Relaxed structures: Fd-3m TiW(111) [bcc (111)] on Pnma Sn2S3(001)

4 cells of TiW(111) on 2 of Sn2S3(001), with [1-21] along [010]; the film is strained by −0.1% and −3.3% in the plane and +1.9% along its normal. The learned potential PET-MAD placed the film on the substrate, for up to three pairs of terminations. DFT then relaxed up to 6 Å on each side of the interface, with the rest of the substrate held and the rest of the film rigid, and the same atoms of each slab alone.

The interface (48 S, 32 Sn, 32 Ti and 32 W atoms), relaxed in r2SCAN+rVV10:
144
Lattice="7.5103 0 0 0 8.9544 0 0 0 56" pbc="T T F"
S 2.814 7.045 6.991
S 6.569 7.045 6.991
Sn 0.939 8.735 7.705
Sn 4.694 8.735 7.705
S 0.934 4.22 8.46
S 4.69 4.22 8.46
Sn 2.815 5.845 9.197
Sn 6.57 5.845 9.197
S 2.813 1.445 9.974
S 6.568 1.445 9.974
S 0.938 7.45 9.998
S 4.693 7.45 9.998
Sn 0.938 3.029 10.723
Sn 4.693 3.029 10.723
S 2.816 4.663 11.487
S 6.571 4.663 11.487
Sn 2.816 0.17 12.368
Sn 6.572 0.17 12.368
S 0.939 1.918 12.987
S 4.694 1.918 12.987
S 0.939 6.395 14.054
S 4.694 6.395 14.054
Sn 2.816 4.647 14.673
Sn 6.572 4.647 14.673
S 2.816 0.178 15.544
S 6.572 0.178 15.544
Sn 0.939 7.49 16.314
Sn 4.694 7.49 16.314
S 0.939 3.023 16.991
S 4.694 3.023 16.991
S 2.816 5.931 17.101
S 6.572 5.931 17.101
Sn 2.816 1.464 17.778
Sn 6.572 1.464 17.778
S 0.939 8.777 18.548
S 4.694 8.777 18.548
Sn 0.939 4.308 19.419
Sn 4.694 4.308 19.419
S 2.816 2.559 20.038
S 6.572 2.559 20.038
S 2.816 7.037 21.106
S 6.572 7.037 21.106
Sn 0.939 8.785 21.724
Sn 4.694 8.785 21.724
S 0.939 4.3 22.596
S 4.694 4.3 22.596
Sn 2.816 5.942 23.366
Sn 6.572 5.942 23.366
S 2.816 1.454 24.043
S 6.572 1.454 24.043
S 0.939 7.5 24.152
S 4.694 7.5 24.152
Sn 0.939 3.013 24.829
Sn 4.694 3.013 24.829
S 2.816 4.655 25.599
S 6.572 4.655 25.599
Sn 2.816 0.17 26.471
Sn 6.572 0.17 26.471
S 0.939 1.918 27.089
S 4.694 1.918 27.089
S 0.939 6.395 28.157
S 4.694 6.395 28.157
Sn 2.816 4.647 28.775
Sn 6.572 4.647 28.775
S 2.801 0.329 29.513
S 6.593 0.285 29.461
Sn 4.688 7.598 30.349
Sn 0.945 7.7 30.341
S 4.712 2.644 31.203
S 2.812 5.681 31.245
S 6.665 5.702 31.233
Sn 6.397 0.798 31.994
Sn 2.911 0.981 32.012
S 0.798 2.478 32.129
Sn 4.778 4.787 32.516
S 3.068 3.014 34.349
Sn 1.401 5.22 34.525
Ti 0.758 2.384 34.576
S 1.106 0.015 34.926
S 4.742 7.669 34.881
S 5.955 2.734 34.999
Ti 3.474 0.796 35.189
Ti 4.269 5.064 35.263
Ti 7.09 7.138 35.27
Ti 6.305 0.557 36.172
Ti 2.567 7.285 36.165
Ti 6.652 4.723 36.352
Ti 2.571 2.946 36.63
W 1.327 0.543 37.29
W 5.133 2.722 37.342
W 5.12 7.221 37.282
W 1.444 5.108 37.412
W 3.857 0.556 38.158
W 0.147 2.727 38.241
W 3.961 5.009 38.181
W 0.105 7.221 38.182
Ti 6.364 0.471 39.106
Ti 2.659 7.289 39.107
Ti 2.681 2.758 39.249
Ti 6.418 4.976 39.18
Ti 1.359 0.526 40.086
Ti 5.185 2.731 40.09
Ti 1.412 5.02 40.106
Ti 5.133 7.217 40.078
W 3.901 0.518 41.013
W 0.146 2.757 41.013
W 3.901 4.995 41.013
W 0.146 7.234 41.013
W 6.405 0.518 41.941
W 2.65 2.757 41.941
W 6.405 4.996 41.941
W 2.65 7.234 41.941
Ti 1.399 0.519 42.877
Ti 5.154 2.757 42.877
Ti 1.399 4.996 42.877
Ti 5.154 7.234 42.877
Ti 3.899 0.519 43.811
Ti 0.144 2.758 43.811
Ti 3.899 4.996 43.811
Ti 0.144 7.235 43.811
W 6.41 0.518 44.733
W 2.655 2.756 44.733
W 6.41 4.995 44.733
W 2.655 7.234 44.733
W 1.406 0.517 45.652
W 5.162 2.756 45.652
W 1.406 4.994 45.652
W 5.162 7.233 45.652
Ti 3.912 0.519 46.567
Ti 0.157 2.757 46.567
Ti 3.912 4.996 46.567
Ti 0.157 7.235 46.567
Ti 6.419 0.518 47.647
Ti 2.664 2.756 47.647
Ti 6.419 4.995 47.647
Ti 2.664 7.233 47.647
W 1.415 0.517 48.362
W 5.171 2.755 48.362
W 1.415 4.994 48.362
W 5.171 7.233 48.362
W 3.918 0.517 49.092
W 0.162 2.756 49.092
W 3.918 4.994 49.092
W 0.162 7.233 49.092

The strained slab of Fd-3m TiW(111) [bcc (111)] alone (32 Ti and 32 W atoms), relaxed in r2SCAN+rVV10:
64
Lattice="7.5103 0 0 0 8.9544 0 0 0 26.88" pbc="T T F"
Ti 4.31 0.08 6.576
Ti 0.549 3.2 6.562
Ti 3.591 5.341 6.635
Ti 7.383 6.842 6.639
Ti 6.591 0.534 7.508
Ti 2.822 2.714 7.505
Ti 6.264 4.791 7.545
Ti 2.512 7.413 7.548
W 1.411 5.004 8.334
W 5.168 7.202 8.324
W 1.436 0.583 8.523
W 5.188 2.665 8.515
W 3.942 0.51 9.306
W 0.184 2.74 9.304
W 3.912 4.971 9.309
W 0.155 7.235 9.312
Ti 6.434 4.99 10.243
Ti 2.679 7.213 10.244
Ti 6.433 0.467 10.273
Ti 2.676 2.786 10.27
Ti 1.416 4.995 11.14
Ti 5.17 7.211 11.138
Ti 1.441 0.52 11.186
Ti 5.195 2.731 11.185
W 3.931 0.506 12.116
W 0.176 2.745 12.116
W 3.931 4.983 12.116
W 0.176 7.222 12.116
W 6.435 0.506 13.044
W 2.68 2.745 13.044
W 6.435 4.983 13.044
W 2.68 7.222 13.044
Ti 1.429 0.507 13.98
Ti 5.184 2.745 13.98
Ti 1.429 4.984 13.98
Ti 5.184 7.222 13.98
Ti 3.929 0.507 14.914
Ti 0.174 2.746 14.914
Ti 3.929 4.984 14.914
Ti 0.174 7.223 14.914
W 6.44 0.506 15.836
W 2.685 2.744 15.836
W 6.44 4.983 15.836
W 2.685 7.221 15.836
W 1.436 0.505 16.755
W 5.192 2.744 16.755
W 1.436 4.982 16.755
W 5.192 7.221 16.755
Ti 3.942 0.507 17.67
Ti 0.187 2.745 17.67
Ti 3.942 4.984 17.67
Ti 0.187 7.223 17.67
Ti 6.449 0.505 18.75
Ti 2.694 2.744 18.75
Ti 6.449 4.983 18.75
Ti 2.694 7.221 18.75
W 1.446 0.505 19.465
W 5.201 2.743 19.465
W 1.446 4.982 19.465
W 5.201 7.221 19.465
W 3.948 0.505 20.195
W 0.193 2.744 20.195
W 3.948 4.982 20.195
W 0.193 7.221 20.195

The interface (48 S, 32 Sn, 32 Ti and 32 W atoms), relaxed in r2SCAN+rVV10:
144
Lattice="7.5103 0 0 0 8.9544 0 0 0 56" pbc="T T F"
S 2.814 7.045 7.008
S 6.569 7.045 7.008
Sn 0.939 8.735 7.722
Sn 4.694 8.735 7.722
S 0.934 4.22 8.477
S 4.69 4.22 8.477
Sn 2.815 5.845 9.214
Sn 6.57 5.845 9.214
S 2.813 1.445 9.991
S 6.568 1.445 9.991
S 0.938 7.45 10.015
S 4.693 7.45 10.015
Sn 0.938 3.029 10.74
Sn 4.693 3.029 10.74
S 2.816 4.663 11.504
S 6.571 4.663 11.504
Sn 2.816 0.17 12.385
Sn 6.572 0.17 12.385
S 0.939 1.918 13.004
S 4.694 1.918 13.004
S 0.939 6.395 14.071
S 4.694 6.395 14.071
Sn 2.816 4.647 14.69
Sn 6.572 4.647 14.69
S 2.816 0.178 15.561
S 6.572 0.178 15.561
Sn 0.939 7.49 16.331
Sn 4.694 7.49 16.331
S 0.939 3.023 17.008
S 4.694 3.023 17.008
S 2.816 5.931 17.118
S 6.572 5.931 17.118
Sn 2.816 1.464 17.795
Sn 6.572 1.464 17.795
S 0.939 8.777 18.565
S 4.694 8.777 18.565
Sn 0.939 4.308 19.436
Sn 4.694 4.308 19.436
S 2.816 2.559 20.055
S 6.572 2.559 20.055
S 2.816 7.037 21.122
S 6.572 7.037 21.122
Sn 0.939 8.785 21.741
Sn 4.694 8.785 21.741
S 0.939 4.3 22.613
S 4.694 4.3 22.613
Sn 2.816 5.942 23.382
Sn 6.572 5.942 23.382
S 2.816 1.454 24.06
S 6.572 1.454 24.06
S 0.939 7.5 24.169
S 4.694 7.5 24.169
Sn 0.939 3.013 24.846
Sn 4.694 3.013 24.846
S 2.816 4.655 25.616
S 6.572 4.655 25.616
Sn 2.816 0.17 26.488
Sn 6.572 0.17 26.488
S 0.939 1.918 27.106
S 4.694 1.918 27.106
S 0.939 6.395 28.174
S 4.694 6.395 28.174
Sn 2.816 4.647 28.792
Sn 6.572 4.647 28.792
S 6.551 0.24 29.451
S 2.86 0.632 29.559
Sn 4.565 7.782 30.318
Sn 0.955 7.668 30.461
S 6.646 5.767 31.21
S 0.712 2.78 31.397
Sn 6.451 0.926 31.932
Sn 2.666 1.28 32.021
S 4.758 2.769 32.119
S 2.913 5.612 32.396
Sn 0.143 4.408 33.263
Sn 5.117 6.065 33.392
S 0.838 7.518 34.008
S 3.855 8.569 34.604
S 6.922 1.71 34.735
S 2.886 2.939 34.691
Ti 5.309 3.501 34.714
Ti 2.308 5.443 34.714
Ti 6.181 8.239 34.819
Ti 1.801 0.76 34.892
W 4.61 1.3 36.134
W 0.817 3.308 36.1
W 4.603 5.676 36.204
W 0.875 7.681 36.352
W 7.102 5.534 36.94
W 3.408 7.864 36.917
W 3.326 3.396 37.036
W 7.117 1.095 37.087
Ti 2.105 5.586 37.811
Ti 5.901 7.832 37.846
Ti 2.11 1.05 37.88
Ti 5.843 3.47 37.852
Ti 4.619 1.169 38.818
Ti 0.859 3.318 38.804
Ti 4.586 5.639 38.869
Ti 0.873 7.803 38.96
W 7.119 1.128 39.807
W 3.364 3.374 39.8
W 7.123 5.568 39.78
W 3.394 7.861 39.803
W 2.114 1.126 40.709
W 5.869 3.365 40.709
W 2.114 5.604 40.709
W 5.869 7.842 40.709
Ti 4.619 1.127 41.645
Ti 0.864 3.365 41.645
Ti 4.619 5.604 41.645
Ti 0.864 7.842 41.645
Ti 7.119 1.127 42.578
Ti 3.364 3.366 42.578
Ti 7.119 5.604 42.578
Ti 3.364 7.843 42.578
W 2.114 1.126 43.513
W 5.869 3.365 43.513
W 2.114 5.603 43.513
W 5.869 7.842 43.513
W 4.622 1.126 44.431
W 0.867 3.365 44.431
W 4.622 5.603 44.431
W 0.867 7.842 44.431
Ti 7.128 1.127 45.348
Ti 3.373 3.366 45.348
Ti 7.128 5.604 45.348
Ti 3.373 7.843 45.348
Ti 2.129 1.128 46.306
Ti 5.884 3.367 46.306
Ti 2.129 5.606 46.306
Ti 5.884 7.844 46.306
W 4.64 1.124 47.302
W 0.885 3.363 47.302
W 4.64 5.602 47.302
W 0.885 7.84 47.302
W 7.16 1.122 48.018
W 3.405 3.361 48.018
W 7.16 5.599 48.018
W 3.405 7.838 48.018
Ti 2.155 1.128 49.041
Ti 5.91 3.367 49.041
Ti 2.155 5.605 49.041
Ti 5.91 7.844 49.041

The strained slab of Fd-3m TiW(111) [bcc (111)] alone (32 Ti and 32 W atoms), relaxed in r2SCAN+rVV10:
64
Lattice="7.5103 0 0 0 8.9544 0 0 0 26.88" pbc="T T F"
Ti 2.108 1.155 6.514
Ti 5.863 3.394 6.514
Ti 2.108 5.633 6.514
Ti 5.863 7.871 6.514
W 4.608 1.154 7.535
W 0.853 3.393 7.535
W 4.608 5.631 7.535
W 0.853 7.87 7.535
W 7.131 1.154 8.24
W 3.376 3.393 8.24
W 7.131 5.631 8.24
W 3.376 7.87 8.24
Ti 2.128 1.155 9.229
Ti 5.883 3.394 9.229
Ti 2.128 5.633 9.229
Ti 5.883 7.871 9.229
Ti 4.627 1.154 10.177
Ti 0.872 3.393 10.177
Ti 4.627 5.631 10.177
Ti 0.872 7.87 10.177
W 7.138 1.155 11.102
W 3.383 3.393 11.102
W 7.138 5.632 11.102
W 3.383 7.87 11.102
W 2.127 1.155 12.036
W 5.882 3.394 12.036
W 2.127 5.633 12.036
W 5.882 7.871 12.036
Ti 4.632 1.156 12.972
Ti 0.877 3.394 12.972
Ti 4.632 5.633 12.972
Ti 0.877 7.872 12.972
Ti 7.132 1.156 13.905
Ti 3.377 3.395 13.905
Ti 7.132 5.633 13.905
Ti 3.377 7.872 13.905
W 2.127 1.155 14.84
W 5.882 3.394 14.84
W 2.127 5.632 14.84
W 5.882 7.871 14.84
W 4.635 1.155 15.758
W 0.88 3.394 15.758
W 4.635 5.632 15.758
W 0.88 7.871 15.758
Ti 7.141 1.156 16.675
Ti 3.386 3.395 16.675
Ti 7.141 5.633 16.675
Ti 3.386 7.872 16.675
Ti 2.142 1.157 17.633
Ti 5.897 3.396 17.633
Ti 2.142 5.635 17.633
Ti 5.897 7.873 17.633
W 4.653 1.153 18.629
W 0.898 3.392 18.629
W 4.653 5.631 18.629
W 0.898 7.869 18.629
W 7.173 1.151 19.345
W 3.418 3.389 19.345
W 7.173 5.628 19.345
W 3.418 7.867 19.345
Ti 2.168 1.157 20.369
Ti 5.923 3.396 20.369
Ti 2.168 5.634 20.369
Ti 5.923 7.873 20.369
